Relaxed surfaces of CuPN2 (I-42d)

Miller indices refer to the conventional cell with roughly a = 4.5 Å, c = 7.7 Å. A slab's termination, or an adsorbate's site, needn't be the most stable one. Unless it was free, the lattice is the bulk crystal's, which may come from another functional.

A (213) slab (14 Cu, 28 N and 14 P atoms), relaxed in r2SCAN with the first 20 atoms held:
56
Lattice="4.9739 0 0 2.0003 9.772 0 0 0 25.0931" pbc="T T F"
P 4.974 3.054 10.544
P 2.487 4.582 10.938
N 4.399 8.096 11.002
Cu 4.974 6.109 11.332
Cu 2.487 7.636 11.725
N 6.549 9.521 11.793
N 2.062 0.763 12.055
N 4.885 2.392 12.051
P 4.974 9.163 12.119
P 0.487 0.919 12.513
N 2.398 4.433 12.577
Cu 2.974 2.446 12.906
Cu 5.461 3.973 13.3
N 4.549 5.858 13.368
N 2.062 6.871 13.629
N 4.885 8.501 13.625
P 2.974 5.5 13.693
P 5.461 7.027 14.087
N 0.398 0.77 14.151
Cu 2.974 8.555 14.481
N 3.723 1.017 7.192
N 4.129 3.644 7.232
N 1.248 2.098 7.356
Cu 2.386 4.161 7.495
P 4.633 2.244 7.766
P 2.303 1.032 7.856
Cu 4.4 5.335 7.943
N 1.325 5.624 7.871
N 3.559 6.995 8.643
P 1.939 6.651 8.925
N 6.049 8.046 8.935
N 3.843 9.629 8.857
P 4.493 8.147 9.324
N 4.484 1.955 9.451
Cu 6.899 9.717 9.654
Cu 2.528 1.576 10.095
N 1.579 3.396 10.264
N 4.058 4.411 10.514
N 1.911 6.071 10.53
Cu 3.41 0.321 14.904
N 2.556 2.223 14.887
N 5.052 3.24 15.195
N 2.91 4.866 15.218
P 0.984 1.855 15.259
N 5.363 6.848 15.725
P 3.47 3.38 15.758
Cu 5.952 4.905 15.942
Cu 3.393 6.539 16.27
N 2.537 8.293 16.472
N 0.829 1.181 16.773
N 5.026 9.356 16.754
P 5.916 7.888 16.998
N 3.443 3.271 17.343
Cu 3.863 1.304 17.372
P 3.423 9.441 17.411
Cu 1.754 2.613 17.721

A (101) slab (6 Cu, 12 N and 6 P atoms), relaxed in r2SCAN with the first 8 atoms held:
24
Lattice="4.4608 0 0 -2.2304 4.4458 0 0 0 24.9095" pbc="T T F"
Cu 2.23 2.208 10.929
N 0.74 0.817 11.411
Cu 0 3.871 11.893
N -1.115 2.292 12.7
P 0 1.089 12.858
N 1.49 4.143 13.341
P 2.23 2.752 13.823
N 1.115 1.549 13.981
Cu 2.181 4.105 7.353
N 0.697 3.007 7.496
Cu 2.094 1.711 8.122
N 1.139 0.072 8.858
P 0.048 3.276 8.922
N -0.765 1.899 9.456
P -0.022 0.518 9.97
N 1.092 3.767 10.171
Cu 0.018 4.363 14.751
N -1.483 3.036 15.252
Cu -0.024 1.62 15.792
N 3.327 0.045 16.475
P 2.232 3.284 16.747
N 1.466 1.896 17.13
P 2.155 0.485 17.622
N -1.152 3.767 17.808
